Relaxed structures: amorphous SiO2/HfO2 with an oxide layer of 75% Ho and 25% Mo

Each slab has the added oxide between SiO2 below and HfO2 above. Learned potentials melted, quenched and relaxed it. DFT then relaxed only its middle, for up to 12 steps.

A slab (Hf24Ho6Mo2O111Si24), relaxed in r2SCAN:
167
Lattice="10.5 0 0 0 10.5 0 0 0 29" pbc="T T F"
O 7.79 6.24 5.01
O 10.41 6.859 5
O 4.939 6.402 5.062
O 6.233 4.165 5.235
O 9.533 4.225 5.34
O 2.525 7.428 5.385
O 0.733 9.463 5.371
O 2.498 0.951 5.55
O 7.831 2.153 5.632
Si 6.339 5.727 5.565
Si 9.263 5.832 5.593
O 10.414 1.648 5.657
Si 0.988 7.881 5.721
O 5.089 1.95 5.794
Si 1.001 0.464 5.998
Si 6.422 2.822 6.103
Si 9.294 2.764 6.066
Si 3.802 6.824 6.177
Si 3.625 1.691 6.462
O 2.949 3.075 6.948
O 4.55 7.909 7.142
O 3.467 5.588 7.21
O 6.349 5.993 7.172
O 9.305 6.053 7.217
O 0.857 7.606 7.323
O 0.977 0.293 7.604
O 1.061 4.887 7.56
O 7.126 8.416 7.647
O 3.947 0.714 7.695
O 9.174 3.035 7.69
O 6.599 3.22 7.69
Si 2.572 4.368 7.823
Si 5.906 7.375 7.877
Si 0.24 6.236 7.953
O 9.079 9.995 8.335
O 6.504 0.295 8.44
Si 7.905 3.385 8.667
Si 7.565 9.588 8.666
Si 0.073 10.362 8.828
Si 4.929 0.382 8.972
O 2.966 4.211 9.371
O 5.349 7.182 9.425
O 7.828 4.774 9.464
O 0.857 9.145 9.519
O 4.352 9.49 9.532
O 0.149 6.288 9.552
O 10.477 1.073 9.847
O 8.136 2.331 9.903
O 7.489 9.216 10.211
O 4.806 1.262 10.357
Si 4.399 8.14 10.377
Si 9.424 1.832 10.738
O 2.798 7.788 10.678
Si 1.471 8.727 10.931
Si 7.506 5.272 10.96
Si 10.116 6.563 11.013
O 8.487 6.652 10.97
O 10.363 3.054 11.197
Ho 4.098 4.446 11.18
O 6.017 5.566 11.279
O 0.256 7.881 11.646
O 5.056 8.183 11.871
O 1.694 9.994 11.868
O 9.017 0.985 11.998
Si 4.84 1.345 12.024
Ho 7.215 8.232 11.96
O 0.007 5.453 12.114
O 8.111 4.464 12.236
O 5.019 2.907 12.287
Si 0.502 3.896 12.327
O 6.074 0.343 12.596
O 2.088 3.891 12.562
O 3.521 0.873 12.888
O 3.71 5.718 12.957
Si 2.243 10.45 13.352
O 8.085 6.775 13.53
O 10.07 3.556 13.684
O 8.084 9.492 13.701
Ho 9.505 1.327 13.949
Mo 8.781 5.096 13.915
Ho 4.143 7.734 13.93
Si 6.718 10.405 14.037
O 1.046 0.657 14.219
O 2.693 9.155 14.177
Mo 2.933 4.752 14.361
O 5.702 9.294 14.709
O 7.204 1.18 14.867
O 7.573 4.412 14.952
O 1.729 3.637 15.128
O 9.903 5.954 15.068
O 2.428 6.301 15.064
O 4.434 4.369 15.219
Hf 8.827 8.012 15.19
O 0.083 8.678 15.777
O 4.93 7.014 15.874
O 9.671 1.724 16.138
O 7.444 6.859 16.236
Hf 6.09 5.263 16.266
O 7.948 9.309 16.346
Hf 6.136 8.52 16.675
Hf 0.557 0.052 16.81
Hf 0.569 3.321 16.806
Ho 7.544 1.505 17.03
Ho 1.387 7.149 16.96
O 6.442 3.427 17.16
O 5.915 10.468 17.388
O 1.383 1.747 17.512
O 1.7 4.921 17.501
O 1.959 9.277 17.646
O 9.52 4.182 17.822
O 9.667 10.245 18.104
O 5.867 5.634 18.163
O 10.255 7.146 18.464
O 5.762 8.281 18.71
O 3.852 3.392 18.763
O 2.671 6.975 18.92
Hf 5.763 3.608 19.114
O 6.575 1.763 19.162
Hf 2.641 4.905 19.296
Hf 9.434 5.425 19.314
Hf 5.961 10.366 19.37
Hf 9.428 8.808 19.514
Hf 2.535 8.857 19.53
O 8.137 7.153 19.709
Hf 6.21 6.662 19.853
O 7.493 4.782 20.025
O 0.728 4.862 20.075
O 0.758 9.501 20.116
O 7.761 9.856 20.079
O 4.103 10.01 20.054
O 4.517 5.304 20.183
O 2.504 3.335 21.717
O 6.002 3.334 21.717
O 9.503 3.335 21.718
O 2.501 8.585 21.718
O 6.003 8.585 21.72
O 9.503 8.585 21.72
O 2.504 0.61 21.913
O 6.005 0.609 21.912
O 9.502 0.609 21.917
O 2.506 5.86 21.91
O 6.002 5.859 21.913
O 9.504 5.858 21.916
Hf 0.754 4.746 22.201
Hf 4.254 4.745 22.202
Hf 7.752 4.746 22.201
Hf 0.753 9.995 22.204
Hf 4.253 9.997 22.202
Hf 7.753 9.996 22.206
Hf 2.505 2.082 23.3
Hf 6.004 2.08 23.3
Hf 9.503 2.081 23.302
Hf 2.505 7.33 23.3
Hf 6.003 7.33 23.302
Hf 9.504 7.33 23.302
O 0.754 0.933 23.727
O 4.255 0.934 23.726
O 7.752 0.933 23.731
O 0.754 3.372 23.671
O 4.253 3.374 23.673
O 7.749 3.373 23.672
O 0.756 6.181 23.726
O 4.254 6.183 23.729
O 7.752 6.184 23.726
O 0.753 8.62 23.675
O 4.249 8.624 23.672
O 7.753 8.623 23.677

A slab (Hf24Ho6Mo2O111Si24), relaxed in r2SCAN:
167
Lattice="10.5 0 0 0 10.5 0 0 0 30" pbc="T T F"
O 8.519 3.264 5.541
O 7.074 5.351 5.47
O 4.987 6.878 5.63
O 9.658 9.838 5.662
O 0.181 1.954 5.81
O 0.359 4.674 5.822
O 10.15 7.222 5.833
O 5.812 2.971 5.908
O 3.707 4.437 5.945
O 2.232 6.563 5.9
O 7.643 7.976 5.911
Si 7.146 3.866 6.139
Si 6.57 6.749 6.121
Si 9.993 3.36 6.233
Si 3.713 6.039 6.293
Si 9.18 8.419 6.338
Si 0.732 6.16 6.402
Si 0.029 0.477 6.461
O 3.584 1.677 6.553
Si 4.358 3.107 6.642
O 1.559 10.446 6.67
Si 2.772 0.63 7.512
O 6.54 6.491 7.709
O 9.819 3.483 7.844
O 7.267 3.893 7.763
O 9.779 0.637 7.906
O 3.912 6.239 7.897
O 0.684 6.24 8.032
O 9.44 8.628 7.957
O 3.672 9.899 8.113
O 4.418 3.445 8.212
O 2.139 1.494 8.74
Si 8.556 4.02 8.718
Si 5.299 6.483 8.721
O 8.817 5.601 9.041
Si 9.726 9.904 8.982
O 5.199 7.938 9.341
Si 10.287 6.184 9.372
Si 4.5 9.383 9.454
Si 4.57 3.876 9.761
O 5.378 5.296 9.816
O 0.592 10.13 9.842
O 8.419 9.943 9.908
O 5.735 10.289 9.948
Si 1.358 1.048 10.103
O 8.587 3.354 10.154
O 3.028 3.982 10.28
O 0.467 4.842 10.313
O 10.316 7.463 10.332
O 2.585 6.527 10.442
O 0.34 2.21 10.547
O 3.264 9.144 10.501
O 5.319 2.866 10.745
Si 9.988 3.47 10.945
Si 7.138 10.219 10.901
Si 2.108 5.076 10.995
O 7.313 1.295 11.323
O 2.309 0.986 11.407
Si 2.851 7.85 11.367
Si 6.073 2.082 11.968
Si 10.423 7.764 11.996
O 1.531 8.019 12.25
O 7.045 9.36 12.221
O 4.158 7.606 12.316
O 4.981 0.866 12.442
O 9.673 3.752 12.452
O 1.929 4.963 12.533
O 9.881 6.354 12.569
O 9.695 8.978 12.648
Mo 3.285 1.191 12.973
O 6.371 2.848 13.294
Si 9.208 5.087 13.333
O 3.321 2.788 13.633
O 7.679 5.244 13.632
Mo 4.762 7.259 14.021
O 2.79 0.106 14.172
O 4.646 5.523 14.22
Ho 8.213 9.195 14.163
O 6.338 7.798 14.42
Ho 1.857 4.559 14.649
O 10.101 4.819 14.663
Ho 6.313 4.118 14.97
O 3.619 7.933 15.159
O 1.528 2.726 15.538
O 9.563 10.428 15.533
O 8.924 7.644 15.909
O 4.927 0.941 16.156
O 1.224 5.897 16.242
O 7.206 10.006 16.261
O 7.782 4.927 16.412
Hf 9.587 5.814 16.426
Ho 10.397 1.672 16.493
O 4.55 4.08 16.519
Ho 3.244 2.152 16.71
O 7.174 2.261 16.667
Si 6.378 0.794 16.799
Ho 2.266 7.645 16.866
Hf 8.998 9.244 17.22
O 0.536 8.797 17.295
O 9.78 3.638 17.537
O 1.708 0.968 17.584
Hf 7.494 3.751 18.067
O 9.751 0.484 18.327
O 3.101 9.17 18.347
O 6.228 0.455 18.422
O 2.609 3.57 18.389
O 10.036 5.996 18.421
O 3.129 6.322 18.371
Hf 4.353 4.601 18.464
O 6.306 5.366 18.57
O 6.305 8.134 18.76
Hf 1.198 9.987 18.816
Hf 0.806 4.319 18.875
O 5.538 2.982 18.95
O 9.026 8.496 19.112
Hf 4.901 9.445 19.141
O 8.042 2.757 19.703
O 1.168 8.162 19.984
O 0.263 3.033 20.1
Hf 6.206 6.702 20.106
Hf 9.834 7.071 20.12
Hf 9.63 1.438 20.201
Hf 6.33 1.588 20.202
Hf 2.789 7.037 20.256
O 4.456 5.492 20.517
O 1.108 5.629 20.515
O 4.491 8.077 20.54
O 0.777 0.285 20.591
O 4.751 0.336 20.575
O 8.06 6.035 20.603
O 7.918 0.39 20.697
O 2.744 1.567 22.29
O 6.249 1.563 22.289
O 9.746 1.566 22.293
O 2.743 6.818 22.291
O 6.248 6.814 22.287
O 9.749 6.815 22.287
O 2.747 4.288 22.486
O 6.247 4.286 22.48
O 9.748 4.287 22.488
O 2.746 9.539 22.488
O 6.248 9.536 22.483
O 9.746 9.538 22.483
Hf 0.995 0.153 22.775
Hf 4.497 0.151 22.772
Hf 7.997 0.153 22.773
Hf 0.997 5.403 22.775
Hf 4.497 5.402 22.771
Hf 7.998 5.401 22.769
Hf 2.747 2.815 23.875
Hf 6.247 2.816 23.872
Hf 9.746 2.815 23.879
Hf 2.746 8.066 23.876
Hf 6.247 8.064 23.872
Hf 9.746 8.065 23.873
O 0.996 1.521 24.25
O 4.496 1.519 24.244
O 7.997 1.521 24.249
O 0.994 6.77 24.25
O 4.499 6.768 24.245
O 7.998 6.77 24.242
O 0.997 3.963 24.302
O 4.498 3.961 24.298
O 7.993 3.963 24.3
O 0.994 9.213 24.3
O 4.498 9.21 24.299
O 7.995 9.212 24.3

A slab (Hf24Ho6Mo2O111Si24), relaxed in r2SCAN:
167
Lattice="10.5 0 0 0 10.5 0 0 0 29" pbc="T T F"
O 1.726 0.815 5.073
O 8.563 4.352 5.127
O 8.873 7.211 5.206
O 9.904 9.843 5.194
O 4.494 1.259 5.272
O 7.326 1.817 5.397
O 9.898 2.016 5.431
O 2.766 3.223 5.454
Si 0.227 0.651 5.735
O 5.592 3.574 5.678
O 6.58 5.995 5.736
Si 2.967 1.622 5.765
Si 8.563 2.838 5.812
Si 8.208 5.837 5.783
Si 5.797 2.002 5.94
O 1.761 5.754 5.959
Si 9.53 8.482 6.022
Si 2.728 4.519 6.408
Si 5.654 4.928 6.544
O 0.451 7.987 6.576
O 4.114 5.325 6.669
Si 1.43 6.865 7.11
O 8.553 8.902 7.235
O 0.432 0.506 7.351
O 2.876 1.287 7.36
O 8.455 3.114 7.426
O 8.64 5.703 7.354
O 5.712 1.647 7.511
O 2.737 7.598 7.74
O 2.188 3.916 7.823
O 6.353 4.644 7.99
Si 7.969 4.474 8.2
Si 1.719 0.686 8.335
O 0.811 6.047 8.362
Si 8.082 9.222 8.733
O 6.681 10.021 8.653
Si 6.017 0.965 8.921
Si 1.802 4.923 9.037
O 1.623 9.81 9.239
Si 3.148 7.311 9.292
O 3.187 5.683 9.454
O 9.312 10.044 9.511
O 0.869 1.481 9.556
O 7.866 7.869 9.608
O 4.559 0.896 9.658
O 8.422 4.341 9.699
O 4.58 7.984 9.691
O 7.003 1.718 9.979
Si 0.286 10.498 10.088
O 1.1 4.301 10.321
O 2.106 7.732 10.492
Si 4.236 0.839 11.236
Si 7.722 7.525 11.201
Si 8.17 4.661 11.255
Si 4.874 8.274 11.267
O 7.238 5.968 11.362
Si 7.048 1.818 11.613
O 2.795 1.276 11.714
O 6.399 8.334 11.731
O 4.437 9.782 11.703
O 0.3 10.335 11.716
Si 0.638 4.785 11.787
O 9.579 5.154 11.838
O 7.566 3.323 11.954
Si 2.377 7.338 12.043
O 5.431 1.623 12.065
O 4.02 7.2 12.137
O 8.916 8.008 12.113
O 1.523 6.012 12.355
O 7.692 0.643 12.503
O 0.773 3.528 12.754
Hf 1.804 0.227 13.091
O 2.092 8.566 13.06
Ho 9.259 9.414 13.608
O 4.438 3.637 13.768
Ho 5.87 0.078 13.892
O 3.518 10.484 14.106
O 0.949 1.653 14.294
Si 0.462 3.223 14.301
O 2.978 6.523 14.613
O 9.57 3.644 14.942
O 0.807 9.636 14.932
Hf 3.313 8.633 14.965
O 5.308 8.607 14.951
O 7.745 10.236 15.047
O 1.647 4.025 15.15
O 8.829 7.947 15.247
Mo 4.852 3.37 15.365
O 5.83 1.58 15.499
O 6.442 4.15 15.6
O 0.364 6.161 15.81
Mo 2.054 5.671 15.876
O 3.534 2.104 16.01
Ho 1.572 0.938 16.341
Ho 7.023 8.165 16.336
O 3.826 4.661 16.451
O 10.029 1.386 16.638
Ho 8.402 4.357 16.625
Ho 0.006 8.261 16.579
O 3.432 9.97 16.639
Hf 8.276 0.671 16.745
O 2.427 7.677 16.673
Hf 4.768 0.958 17.248
O 7.579 2.47 17.498
O 7.205 6.177 17.462
O 6.408 10.169 17.491
O 8.968 9.551 17.748
O 1.841 5.458 17.799
O 1.186 9.716 17.942
O 1.894 2.473 17.971
O 4.843 2.608 18.298
Hf 3.124 8.745 18.333
Hf 3.373 3.947 18.37
O 4.998 7.922 18.464
O 9.567 3.794 18.806
O 10.197 7.505 18.767
O 4.202 10.345 19.042
O 4.417 5.332 19.212
Hf 6.176 6.152 19.234
O 9.467 1.186 19.441
Hf 0.589 2.54 19.424
Hf 7.871 2.61 19.424
Hf 10.407 9.88 19.435
Hf 0.889 6.178 19.454
Hf 6.022 9.569 19.47
O 7.122 4.412 19.915
O 2.098 7.728 19.855
O 1.403 0.72 20.003
O 6.985 0.808 19.95
O 1.79 4.226 19.955
O 7.068 7.886 19.973
O 0.517 2.576 21.579
O 5.767 2.576 21.585
O 0.515 6.077 21.58
O 5.765 6.079 21.585
O 0.515 9.576 21.58
O 5.764 9.577 21.586
O 3.046 2.577 21.779
O 8.294 2.578 21.782
O 3.044 6.077 21.779
O 8.292 6.08 21.783
O 3.043 9.577 21.78
O 8.292 9.578 21.783
Hf 1.932 0.827 22.063
Hf 7.181 0.828 22.071
Hf 1.933 4.325 22.064
Hf 7.183 4.328 22.069
Hf 1.931 7.827 22.064
Hf 7.179 7.828 22.072
Hf 4.518 2.576 23.169
Hf 9.77 2.577 23.167
Hf 4.516 6.076 23.169
Hf 9.768 6.077 23.167
Hf 4.515 9.576 23.17
Hf 9.768 9.577 23.167
O 0.563 0.828 23.535
O 5.812 0.826 23.542
O 0.564 4.325 23.535
O 5.812 4.326 23.54
O 0.563 7.827 23.538
O 5.811 7.827 23.544
O 3.371 0.828 23.592
O 8.623 0.828 23.596
O 3.372 4.327 23.593
O 8.624 4.33 23.595
O 3.37 7.827 23.591
O 8.623 7.829 23.596

A slab (Hf24Ho6Mo2O111Si24), relaxed in r2SCAN:
167
Lattice="10.5 0 0 0 10.5 0 0 0 29" pbc="T T F"
O 9.453 1.031 5.131
O 2.692 1.472 5.144
O 0.976 9.902 5.123
O 9.105 8.671 5.33
O 3.424 9.337 5.317
O 3.265 4.152 5.366
O 4.354 6.725 5.39
O 8.498 3.562 5.513
Si 9.963 10.041 5.643
Si 2.359 10.477 5.739
O 0.69 3.065 5.762
O 5.934 4.643 5.801
Si 9.647 2.476 5.926
Si 2.338 2.895 5.894
O 8.193 6.123 5.857
Si 4.397 5.188 6.005
Si 4.208 8.184 6.137
Si 7.524 4.675 6.241
O 5.645 8.907 6.415
Si 8.807 7.499 6.463
O 10.143 7.243 7.327
O 9.979 10.101 7.265
O 2.252 0.192 7.371
O 9.347 2.107 7.489
O 2.799 2.696 7.451
O 3.351 7.867 7.49
O 7.481 0.161 7.617
O 3.961 5.355 7.573
O 7.769 8.031 7.57
Si 6.704 9.219 7.6
O 7.533 4.379 7.828
Si 9.003 0.622 8.047
Si 2.952 1.328 8.315
Si 3.072 6.487 8.325
O 1.5 6.109 8.458
O 4.458 0.77 8.579
Si 0.243 7.065 8.767
O 5.813 8.984 8.937
Si 7.213 3.885 9.337
O 0.559 8.499 9.413
O 9.2 0.608 9.62
O 5.746 4.51 9.623
Si 4.877 10.069 9.615
O 9.794 6.189 9.705
O 2.243 1.684 9.755
O 7.03 2.307 9.759
O 3.597 6.862 9.856
O 3.096 4.101 10.107
O 0.446 3.787 10.304
O 8.346 4.308 10.416
O 3.559 9.457 10.377
Si 1.899 3.114 10.574
Si 4.609 4.086 10.682
Si 9.813 4.931 10.704
O 5.704 0.216 10.811
Si 0.554 8.855 11.004
Si 6.313 1.684 11.092
Si 3.356 7.901 11.097
O 4.917 2.56 11.233
O 0.92 10.407 11.338
Ho 9.534 1.151 11.647
O 1.795 7.917 11.554
O 9.666 8.538 11.723
O 4.68 5.104 11.894
Ho 2.884 0.624 12.049
O 2.018 2.634 12.11
O 10.024 5.542 12.186
O 7.306 1.336 12.336
O 4.246 7.943 12.412
O 9.784 2.875 12.927
O 6.694 6.524 12.936
Si 5.841 5.145 13.023
O 6.706 3.845 13.125
Ho 8.777 7.189 13.106
O 4.772 0.728 13.331
O 6.993 9.142 13.505
O 9.657 0.142 13.648
O 2.035 10.053 13.78
Ho 0.542 4.379 13.87
Mo 6.275 0.174 14.071
O 4.899 5.468 14.32
Ho 5.325 7.699 14.276
Ho 8.221 3.08 14.395
Mo 0.413 9.736 14.449
O 10.371 8.042 14.549
O 8.826 5.493 14.653
O 2.314 5.179 14.822
O 7.257 1.242 15.046
Si 3.744 5.359 15.488
O 5.447 9.873 15.548
O 10.242 3.469 15.673
O 6.792 6.83 15.899
Si 7.867 5.601 15.986
O 0.46 10.448 16.042
O 7.199 4.116 16.194
O 4.103 6.854 16.166
O 4.171 4.163 16.487
O 8.843 5.892 17.31
Hf 5.738 0.034 17.63
O 6.836 1.778 17.599
Hf 0.135 3.338 17.561
O 6.857 8.814 17.637
O 9.517 1.595 17.69
O 1.524 1.845 17.689
Hf 5.552 3.437 17.746
O 1.136 5.268 17.742
Hf 5.499 7.241 17.722
O 9.512 8.806 17.746
O 1.463 8.585 17.751
O 4.361 1.473 18.043
Hf 0.032 7.055 18.05
O 6.148 5.366 18.125
Hf 0.227 10.485 18.078
O 4.384 9.141 18.225
O 3.842 6.77 18.948
O 9.155 3.722 18.982
O 3.933 3.726 19.116
Hf 8.133 1.808 19.171
Hf 2.792 1.957 19.186
Hf 2.578 5.21 19.209
Hf 7.883 5.331 19.213
Hf 2.77 8.558 19.194
Hf 8.102 8.81 19.239
O 1.773 0.014 19.579
O 9.307 0.029 19.594
O 6.699 0.056 19.574
O 6.724 3.45 19.649
O 9.227 6.968 19.553
O 1.423 3.494 19.693
O 1.39 6.979 19.711
O 6.677 7.191 19.657
O 2.612 1.783 21.324
O 7.863 1.782 21.326
O 2.612 5.276 21.322
O 7.861 5.279 21.327
O 2.61 8.781 21.32
O 7.859 8.78 21.325
O 0.084 1.785 21.52
O 5.334 1.778 21.514
O 0.082 5.28 21.518
O 5.333 5.274 21.519
O 0.082 8.781 21.52
O 5.332 8.776 21.516
Hf 1.198 0.033 21.806
Hf 6.449 0.028 21.807
Hf 1.201 3.533 21.808
Hf 6.451 3.527 21.807
Hf 1.196 7.03 21.804
Hf 6.447 7.026 21.808
Hf 3.866 1.776 22.907
Hf 9.114 1.782 22.911
Hf 3.863 5.274 22.908
Hf 9.114 5.279 22.911
Hf 3.86 8.776 22.905
Hf 9.111 8.779 22.91
O 2.568 0.028 23.279
O 5.01 0.027 23.329
O 7.817 0.03 23.282
O 10.259 0.032 23.331
O 2.571 3.531 23.283
O 5.013 3.523 23.333
O 7.82 3.53 23.284
O 10.263 3.533 23.337
O 2.567 7.031 23.275
O 5.007 7.024 23.331
O 7.816 7.033 23.282
O 10.259 7.029 23.333

A slab (Hf24Ho6Mo2O111Si24), relaxed in r2SCAN:
167
Lattice="10.5 0 0 0 10.5 0 0 0 30" pbc="T T F"
O 9.097 1.572 5.472
O 8.231 4.339 5.561
O 7.171 6.848 5.562
O 8.261 9.441 5.618
O 0.413 10.182 5.861
Si 9.341 0.075 6.123
O 5.529 4.785 6.233
Si 7.1 5.345 6.243
Si 7.196 8.347 6.25
O 3.192 10.084 6.213
Si 8.939 3.014 6.264
O 5.653 8.899 6.268
O 5.599 0.946 6.447
O 2.897 3.779 6.685
O 10.487 3.394 6.775
Si 4.717 10.113 6.833
Si 1.708 10.411 6.845
O 1.726 1.472 7.284
O 7.702 2.66 7.288
Si 1.526 3.075 7.349
Si 4.393 4.19 7.291
Si 6.295 1.896 7.585
O 9.164 0.213 7.741
O 7.541 5.536 7.802
O 7.702 8.119 7.779
O 5.116 2.912 7.987
O 1.435 9.415 8.101
O 4.487 10.1 8.442
O 4.138 5.215 8.524
Si 7.386 6.855 8.746
O 6.744 0.899 8.776
O 1.603 3.578 8.882
Si 8.28 0.438 9.061
O 5.848 6.997 9.245
O 1.379 7.388 9.739
Si 1.495 9.043 9.676
O 9.004 1.65 9.845
Si 4.852 5.864 9.812
O 8.334 6.715 10.037
O 8.074 9.684 10.046
Si 4.322 10.139 10.037
O 2.973 9.315 10.316
Si 1.159 3.666 10.426
O 4.096 1.178 10.55
O 0.466 9.811 10.603
O 10.075 3.767 10.712
O 5.614 4.752 10.732
O 3.781 6.609 10.739
O 5.529 9.439 10.825
Si 2.179 6.579 10.876
O 1.766 5.032 11.033
O 1.705 2.289 11.146
Si 9.064 2.573 11.15
Si 7.06 9.649 11.337
O 7.601 3.204 11.544
Si 8.266 6.928 11.646
Si 3.162 1.739 11.748
Si 6.618 4.418 11.947
O 7.524 8.275 12.087
O 7.169 0.428 12.245
O 9.782 6.787 12.198
O 7.436 5.726 12.348
O 1.896 7.397 12.284
O 3.773 3.076 12.383
Ho 0.611 0.315 12.477
O 9.524 1.823 12.484
O 2.799 0.641 12.851
Si 0.401 7.558 13.053
O 5.938 3.782 13.33
O 0.147 9.034 13.479
Si 4.3 3.816 13.704
Ho 7.341 1.847 13.758
O 3.841 5.33 13.805
O 0.879 6.623 14.315
Ho 3.031 7.129 14.373
O 0.534 3.429 14.458
O 5.831 0.498 14.811
O 8.54 3.989 14.786
O 1.173 0.754 14.903
O 8.999 1.145 15.1
O 3.855 3.04 15.072
O 8.802 6.984 15.09
Hf 10.026 5.322 15.196
Ho 3.841 0.625 15.484
Mo 0.123 2.036 15.46
O 6.619 8.422 15.86
O 3.199 8.786 15.917
O 6.582 5.525 16.157
O 6.668 2.253 16.405
Mo 7.51 7.012 16.393
Ho 7.46 10.494 16.409
O 1.054 5.162 16.49
O 3.385 6.296 16.451
Hf 7.808 3.794 16.657
Hf 2.875 4.129 16.659
O 1.581 2.422 16.758
O 9.635 2.679 17.062
O 9.145 5.508 17.073
Si 3.138 7.759 17.198
O 9.312 9.517 17.253
O 4.17 0.91 17.611
O 1.63 7.587 17.947
O 4.297 3.789 17.958
O 7.435 7.365 18.158
O 6.885 0.53 18.42
Hf 5.572 2.153 18.387
Hf 0.422 5.695 18.421
O 7.033 3.753 18.523
O 1.912 4.135 18.545
O 4 8.122 18.504
O 1.125 0.434 18.57
Hf 0.141 9.145 18.588
Hf 0.516 2.405 18.733
O 9.913 7.206 19.215
O 9.977 4.239 19.368
O 9.343 1.862 19.711
Ho 2.964 0.471 19.794
O 4.372 2.221 20.033
Hf 3.33 3.959 20.033
Hf 7.988 0.392 20.082
Hf 8.185 3.783 20.118
Hf 3.013 7.263 20.115
Hf 8.114 7.563 20.063
O 9.395 9.439 20.094
O 4.233 5.688 20.219
O 1.755 2.299 20.415
O 1.609 5.86 20.363
O 7.456 5.684 20.533
O 1.958 9.063 20.451
O 6.95 2.164 20.582
O 6.896 9.13 20.564
O 2.945 0.43 22.175
O 8.197 0.438 22.181
O 2.947 3.934 22.176
O 8.197 3.928 22.181
O 2.947 7.432 22.18
O 8.196 7.432 22.18
O 0.418 0.432 22.37
O 5.669 0.433 22.37
O 0.419 3.933 22.372
O 5.669 3.931 22.374
O 0.418 7.433 22.374
O 5.67 7.431 22.375
Hf 1.533 2.183 22.656
Hf 6.787 2.182 22.667
Hf 1.535 5.683 22.662
Hf 6.784 5.681 22.664
Hf 1.534 9.182 22.66
Hf 6.784 9.184 22.662
Hf 4.197 0.43 23.76
Hf 9.45 0.432 23.765
Hf 4.197 3.93 23.762
Hf 9.45 3.931 23.765
Hf 4.198 7.431 23.764
Hf 9.449 7.432 23.764
O 2.903 2.183 24.13
O 8.154 2.185 24.144
O 2.903 5.682 24.137
O 8.154 5.683 24.137
O 2.903 9.186 24.135
O 8.154 9.186 24.135
O 0.098 2.181 24.185
O 5.345 2.18 24.189
O 0.096 5.682 24.188
O 5.345 5.68 24.188
O 0.096 9.182 24.188
O 5.344 9.181 24.186
